Relaxed surfaces of Sc5Ta2B12 (P2/m)

Miller indices refer to the conventional cell with roughly a = 5.4 Å, b = 3.1 Å, c = 23.6 Å, beta = 94.4°. A slab's termination, or an adsorbate's site, needn't be the most stable one. Unless it was free, the lattice is the bulk crystal's, which may come from another functional.

A (001) slab (24 B, 10 Sc and 4 Ta atoms), relaxed in r2SCAN:
38
Lattice="3.1099 0 0 0 5.3972 0 0 0 35.4263" pbc="T T F"
Sc 1.555 2.695 7.459
Sc 0 5.395 7.457
B 1.555 0.905 9.166
B 0 1.806 9.164
B 0 3.586 9.164
B 1.555 4.486 9.167
Ta 1.555 2.696 10.88
Sc 0 5.395 10.876
B 1.555 0.893 12.55
B 0 1.802 12.571
B 0 3.591 12.571
B 1.555 4.5 12.55
Sc 1.555 2.697 14.249
Ta 0 5.396 14.239
B 1.555 0.887 15.948
B 0 1.787 15.942
B 0 3.609 15.942
B 1.555 4.509 15.948
Sc 0 0 17.713
Sc 1.555 2.699 17.713
B 1.555 0.888 19.478
B 0 1.788 19.484
B 0 3.61 19.484
B 1.555 4.51 19.478
Ta 0 0.001 21.188
Sc 1.555 2.7 21.177
B 1.555 0.897 22.876
B 0 1.806 22.855
B 0 3.595 22.855
B 1.555 4.504 22.876
Ta 1.555 2.701 24.546
Sc 0 0.002 24.55
B 1.555 0.911 26.259
B 0 1.812 26.262
B 0 3.591 26.262
B 1.555 4.492 26.26
Sc 0 0.003 27.97
Sc 1.555 2.702 27.968
